Relaxed surfaces of Y2HfS5 (Pnma)

Miller indices refer to the conventional cell with roughly a = 11.5 Å, b = 7.7 Å, c = 7.2 Å. A slab's termination, or an adsorbate's site, needn't be the most stable one. Unless it was free, the lattice is the bulk crystal's, which may come from another functional.

A (001) slab (8 Hf, 40 S and 16 Y atoms), relaxed in r2SCAN+rVV10:
64
Lattice="7.7164 0 0 0 11.4865 0 0 0 28.8648" pbc="T T F"
S 5.787 2.319 7.552
S 0.103 10.294 7.687
S 3.755 10.294 7.687
S 1.929 2.18 7.832
S 5.787 5.902 8.336
S 1.929 5.873 8.488
Hf 5.787 0.004 8.552
Y 3.889 7.761 8.907
Y 7.685 7.761 8.907
Y 3.88 3.591 9.016
Y 7.694 3.591 9.016
Hf 1.929 0.086 9.281
S 4.097 1.033 10.184
S 7.477 1.033 10.184
S 1.929 9.119 10.322
S 5.787 9.37 10.283
S 1.929 3.544 11.161
S 5.787 3.671 11.382
S 4.059 6.716 11.422
S 7.516 6.716 11.422
S 1.929 0.073 12.204
Hf 1.929 5.818 12.314
Y 0.017 9.462 12.394
Y 3.842 9.462 12.394
Y 3.862 2.083 12.734
Y 7.713 2.083 12.734
S 5.787 11.48 13.006
Hf 5.787 5.67 13.158
S 0.254 4.659 13.859
S 3.604 4.659 13.859
S 1.929 7.868 13.889
S 5.787 8.116 13.934
S 5.787 2.373 14.931
S 1.929 2.125 14.976
S 0.254 10.402 15.006
S 3.604 10.402 15.006
Hf 5.787 11.414 15.707
S 5.787 5.737 15.859
Y 3.862 7.826 16.131
Y 7.713 7.826 16.131
Y 0.017 3.719 16.471
Y 3.842 3.719 16.471
Hf 1.929 0.075 16.551
S 1.929 5.816 16.661
S 4.059 0.972 17.443
S 7.516 0.972 17.443
S 5.787 9.415 17.483
S 1.929 9.287 17.704
S 1.929 3.375 18.543
S 5.787 3.626 18.582
S 4.097 6.776 18.68
S 7.477 6.776 18.68
Hf 1.929 5.829 19.584
Y 3.88 9.334 19.848
Y 7.694 9.334 19.848
Y 3.889 2.017 19.958
Y 7.685 2.017 19.958
Hf 5.787 5.747 20.313
S 1.929 0.13 20.376
S 5.787 0.159 20.528
S 1.929 7.924 21.033
S 0.103 4.551 21.178
S 3.755 4.551 21.178
S 5.787 8.062 21.312

A (103) slab (20 Hf, 100 S and 40 Y atoms), relaxed in r2SCAN+rVV10 with the first 64 atoms held:
160
Lattice="7.7164 0 0 0 35.2094 0 0 0 27.9157" pbc="T T F"
Hf 5.787 5.445 12.348
Y 0.019 9.271 12.421
Y 3.84 9.271 12.421
S 1.929 14.809 12.366
Hf 1.929 23.178 12.375
S 1.929 11.358 12.645
S 5.787 15.074 12.581
S 5.787 20.942 12.582
S 5.787 28.886 12.629
S 1.929 20.613 12.673
S 0.281 4.339 12.754
S 3.577 4.339 12.754
Y 0.019 26.806 12.755
Y 3.84 26.806 12.755
S 0.281 33.665 12.826
S 3.577 33.665 12.826
S 4.139 24.028 13.191
S 7.436 24.028 13.191
S 5.787 1.87 13.345
S 4.139 18.145 13.263
S 7.436 18.145 13.263
Y 3.877 30.888 13.262
Y 7.698 30.888 13.262
S 1.929 1.542 13.435
S 1.929 7.41 13.437
S 5.787 11.125 13.373
S 1.929 28.807 13.389
Y 3.877 13.213 13.597
Y 7.698 13.213 13.597
Hf 5.787 34.515 13.642
S 5.787 7.674 13.651
Hf 1.929 17.039 13.669
Hf 5.787 16.687 14.706
S 1.929 26.051 14.724
Hf 1.929 34.42 14.733
Y 0.019 20.513 14.779
Y 3.84 20.513 14.779
S 5.787 26.316 14.939
S 5.787 32.184 14.941
S 5.787 4.918 14.987
S 1.929 22.6 15.003
S 1.929 31.855 15.031
Y 0.019 2.838 15.113
Y 3.84 2.838 15.113
S 0.281 15.58 15.112
S 3.577 15.58 15.112
S 0.281 9.697 15.184
S 3.577 9.697 15.184
S 4.139 0.061 15.55
S 7.436 0.061 15.55
Y 3.877 6.92 15.62
Y 7.698 6.92 15.62
S 4.139 29.387 15.621
S 7.436 29.387 15.621
S 1.929 4.84 15.747
S 5.787 13.112 15.703
S 5.787 22.367 15.731
S 1.929 12.784 15.793
S 1.929 18.652 15.795
Hf 5.787 10.547 16.001
S 5.787 18.916 16.009
Y 3.877 24.455 15.955
Y 7.698 24.455 15.955
Hf 1.929 28.28 16.028
S 1.929 7.579 7.305
S 1.929 27.756 7.572
S 1.929 24.209 7.691
S 0.133 11.323 7.906
S 3.725 11.323 7.906
S 5.787 24.185 7.899
S 5.787 27.836 7.892
Y 0.047 22.27 8.006
Y 3.811 22.27 8.006
S 3.967 31.093 8.437
S 7.608 31.093 8.437
S 5.787 14.601 8.537
S 1.929 20.387 8.495
Y 0.134 8.732 8.658
Y 3.724 8.732 8.658
S 5.787 20.596 8.693
S 1.929 14.465 8.807
Y 0.027 26.231 8.8
Y 3.832 26.231 8.8
Hf 5.787 12.187 9.045
Hf 1.929 29.752 9.049
Hf 1.929 12.162 9.785
Hf 5.787 29.503 9.774
S 1.929 3.59 9.904
S 1.929 35.159 9.942
S 5.787 17.652 10.162
Y 0.066 33.22 10.175
Y 3.792 33.22 10.175
S 5.787 3.695 10.309
S 1.929 9.55 10.343
S 5.787 9.715 10.259
Y 3.915 15.45 10.341
Y 7.66 15.45 10.341
S 0.254 22.521 10.533
S 3.604 22.521 10.533
S 0.248 28.428 10.47
S 3.611 28.428 10.47
S 5.787 35.151 10.595
S 4.046 6.834 10.705
S 7.529 6.834 10.705
S 1.929 17.597 10.809
Y 3.915 19.574 10.771
Y 7.659 19.574 10.771
S 4.116 12.752 10.88
S 7.458 12.752 10.88
S 5.787 25.766 10.894
Y 0.02 2.128 11.145
Y 3.839 2.128 11.145
S 1.929 25.568 11.069
S 1.929 31.399 11.177
Hf 1.929 5.662 11.338
S 5.787 31.664 11.289
Hf 5.787 23.25 11.43
S 1.929 1.946 17.02
Hf 1.929 10.345 17.015
Hf 5.787 28.083 17.05
S 5.787 2.182 17.111
S 5.787 8.165 17.055
Y 3.88 31.568 17.217
Y 7.694 31.568 17.217
S 1.929 7.914 17.401
Y 0.072 14.031 17.352
Y 3.786 14.031 17.352
S 0.248 20.921 17.501
S 3.611 20.921 17.501
S 0.182 26.855 17.645
S 3.676 26.855 17.645
S 5.787 16.024 17.736
S 1.929 33.696 17.872
S 3.993 11.393 18.037
S 7.581 11.393 18.037
Y 0.042 18.166 18.023
Y 3.816 18.166 18.023
S 5.787 24.137 18.033
S 1.929 23.975 18.103
S 1.929 29.99 18.06
Y 3.906 0.364 18.205
Y 7.669 0.364 18.205
S 4.039 5.284 18.235
S 7.536 5.284 18.235
S 1.929 15.795 18.329
Hf 1.929 4.021 18.364
S 5.787 33.671 18.422
S 5.787 30.103 18.495
Hf 5.787 21.503 18.623
Hf 5.787 3.669 19.008
Hf 1.929 21.463 19.321
S 5.787 19.2 19.563
Y 3.992 24.953 19.713
Y 7.583 24.953 19.713
S 1.929 19.038 19.801
S 0.106 2.449 19.902
S 3.752 2.449 19.902
S 3.982 22.36 20.468
S 7.593 22.36 20.468
S 5.787 26.123 21.049
